Relaxed structures: La2Ni3AgSi4

One point defect at a time was put into La2Ni3AgSi4: Ag-on-Si antisite (site 1 of 3); Si vacancy (site 2 of 3); Ag-on-La antisite. The perfect cell has 30 atoms. Its lattice was held, and the atoms relaxed.

La2Ni3AgSi4 (P-4m2), relaxed in r2SCAN:
{"group": "P-4m2", "cell": {"a": 4.141, "c": 9.867}, "sites": [["Ag", "1b", 0.5, 0.5, 0], ["La", "2g", 0, 0.5, 0.7408], ["Ni", "1a", 0, 0, 0], ["Ni", "2g", 0, 0.5, 0.3854], ["Si", "1c", 0.5, 0.5, 0.5], ["Si", "1d", 0, 0, 0.5], ["Si", "2g", 0, 0.5, 0.1424]]}

La2Ni3AgSi4 (P-4m2), relaxed in PBEsol:
{"group": "P-4m2", "cell": {"a": 4.108, "c": 9.764}, "sites": [["Ag", "1b", 0.5, 0.5, 0], ["La", "2g", 0, 0.5, 0.7408], ["Ni", "1a", 0, 0, 0], ["Ni", "2g", 0, 0.5, 0.3845], ["Si", "1c", 0.5, 0.5, 0.5], ["Si", "1d", 0, 0, 0.5], ["Si", "2g", 0, 0.5, 0.1429]]}

A neutral Ag-on-Si antisite (site 1 of 3) in La2Ni3AgSi4 (P-4m2), 30-atom cell, relaxed in r2SCAN:
{"group": "C222", "cell": {"a": 5.856, "b": 17.568, "c": 9.867}, "sites": [["Ag", "2b", 0, 0.5, 0], ["Ag", "2c", 0, 0.5, 0.5], ["Ag", "4g", 0, 0.1651, 0], ["La", "4k", 0.25, 0.25, 0.7475], ["La", "8l", 0.2499, 0.4156, 0.2579], ["Ni", "2a", 0, 0, 0], ["Ni", "4g", 0, 0.3341, 0], ["Ni", "4k", 0.25, 0.25, 0.3791], ["Ni", "8l", 0.2262, 0.0912, 0.6187], ["Si", "2d", 0, 0, 0.5], ["Si", "4h", 0, 0.1756, 0.5], ["Si", "4h", 0, 0.3319, 0.5], ["Si", "4k", 0.25, 0.25, 0.1392], ["Si", "8l", 0.2489, 0.0829, 0.8569]]}

A neutral Ag-on-Si antisite (site 1 of 3) in La2Ni3AgSi4 (P-4m2), 30-atom cell, relaxed in PBEsol:
{"group": "C222", "cell": {"a": 5.81, "b": 17.429, "c": 9.764}, "sites": [["Ag", "2b", 0, 0.5, 0], ["Ag", "2c", 0, 0.5, 0.5], ["Ag", "4g", 0, 0.1657, 0], ["La", "4k", 0.25, 0.25, 0.7464], ["La", "8l", 0.2497, 0.4159, 0.2577], ["Ni", "2a", 0, 0, 0], ["Ni", "4g", 0, 0.334, 0], ["Ni", "4k", 0.25, 0.25, 0.3792], ["Ni", "8l", 0.2269, 0.0906, 0.6203], ["Si", "2d", 0, 0, 0.5], ["Si", "4h", 0, 0.1746, 0.5], ["Si", "4h", 0, 0.333, 0.5], ["Si", "4k", 0.25, 0.25, 0.1403], ["Si", "8l", 0.2492, 0.0831, 0.8574]]}

A neutral Si vacancy (site 2 of 3) in La2Ni3AgSi4 (P-4m2), 30-atom cell, relaxed in r2SCAN:
{"group": "C222", "cell": {"a": 5.856, "b": 17.568, "c": 9.867}, "sites": [["Ag", "2b", 0, 0.5, 0], ["Ag", "4g", 0, 0.1638, 0], ["La", "4k", 0.25, 0.25, 0.7466], ["La", "8l", 0.2465, 0.0825, 0.2661], ["Ni", "2a", 0, 0, 0], ["Ni", "4g", 0, 0.3356, 0], ["Ni", "4k", 0.25, 0.25, 0.379], ["Ni", "8l", 0.2428, 0.4128, 0.6118], ["Si", "2c", 0, 0.5, 0.5], ["Si", "4h", 0, 0.1694, 0.5], ["Si", "4h", 0, 0.3261, 0.5], ["Si", "4k", 0.25, 0.25, 0.1391], ["Si", "8l", 0.248, 0.4174, 0.8553]]}

A neutral Si vacancy (site 2 of 3) in La2Ni3AgSi4 (P-4m2), 30-atom cell, relaxed in PBEsol:
{"group": "C222", "cell": {"a": 5.81, "b": 17.429, "c": 9.764}, "sites": [["Ag", "2b", 0, 0.5, 0], ["Ag", "4g", 0, 0.1642, 0], ["La", "4k", 0.25, 0.25, 0.7452], ["La", "8l", 0.2473, 0.0824, 0.2656], ["Ni", "2a", 0, 0, 0], ["Ni", "4g", 0, 0.3355, 0], ["Ni", "4k", 0.25, 0.25, 0.3792], ["Ni", "8l", 0.2477, 0.4145, 0.6119], ["Si", "2c", 0, 0.5, 0.5], ["Si", "4h", 0, 0.169, 0.5], ["Si", "4h", 0, 0.328, 0.5], ["Si", "4k", 0.25, 0.25, 0.1399], ["Si", "8l", 0.2484, 0.4174, 0.8549]]}

A neutral Ag-on-La antisite in La2Ni3AgSi4 (P-4m2), 30-atom cell, relaxed in r2SCAN:
30
Lattice="4.1407 4.1407 0 -8.2815 4.1407 0 0 0 9.8667" pbc="T T T"
Ni -4.161 4.13 0.016
Ni 4.129 4.129 0.049
Ag -2.077 6.211 0.006
Ag -2.017 2.056 0.054
Ag 2.002 2.056 0.07
Si -6.23 4.117 1.439
Si -2.127 4.157 1.4
Si 2.143 4.159 1.435
Ag 0 2.685 2.309
La -4.176 6.214 2.59
La 0.02 6.176 2.569
Ni -6.223 4.114 3.807
Ni -2.046 4.09 3.776
Ni 2.041 4.096 3.798
Si -0.005 0.086 4.893
Si -1.963 2.045 4.89
Si 1.941 2.02 4.904
Si -0.027 3.997 4.923
Si -4.125 4.115 4.922
Si -2.079 6.164 4.927
Ni -4.174 6.204 6.034
Ni 0.023 6.161 6.028
Ni -0.018 2.036 6.168
La -6.212 4.108 7.306
La -2.082 4.124 7.32
La 2.064 4.116 7.289
Si -0.004 2.048 8.471
Si -4.177 6.197 8.501
Si 0.018 6.185 8.499
Ni 0.013 4.152 9.852

A neutral Ag-on-La antisite in La2Ni3AgSi4 (P-4m2), 30-atom cell, relaxed in PBEsol:
30
Lattice="4.1081 4.1081 0 -8.2161 4.1081 0 0 0 9.7643" pbc="T T T"
Ni -4.128 4.098 0.013
Ag -2.061 6.162 0.001
Ni -4.117 8.204 0.042
Ag -2.006 2.043 0.05
Ag 1.992 2.041 0.065
Si -6.18 4.084 1.423
Si -2.104 4.125 1.387
Si 2.117 4.124 1.418
Ag -0.006 2.63 2.315
La 0.015 6.131 2.539
La -4.137 6.159 2.557
Ni -2.03 4.061 3.73
Ni 2.022 4.065 3.741
Ni -6.175 4.084 3.76
Si -0.012 0.06 4.846
Si -1.969 2.025 4.842
Si 1.951 2.013 4.859
Si -0.02 3.99 4.877
Si -4.095 4.083 4.872
Si -2.063 6.12 4.877
Ni 0.018 6.12 5.986
Ni -4.136 6.152 5.992
Ni -0.016 2.021 6.098
La -6.166 4.079 7.228
La -2.062 4.093 7.24
La 2.047 4.087 7.213
Si -0.003 2.033 8.384
Si -4.142 6.145 8.402
Si 0.018 6.145 8.401
Ni 0.013 4.118 9.76
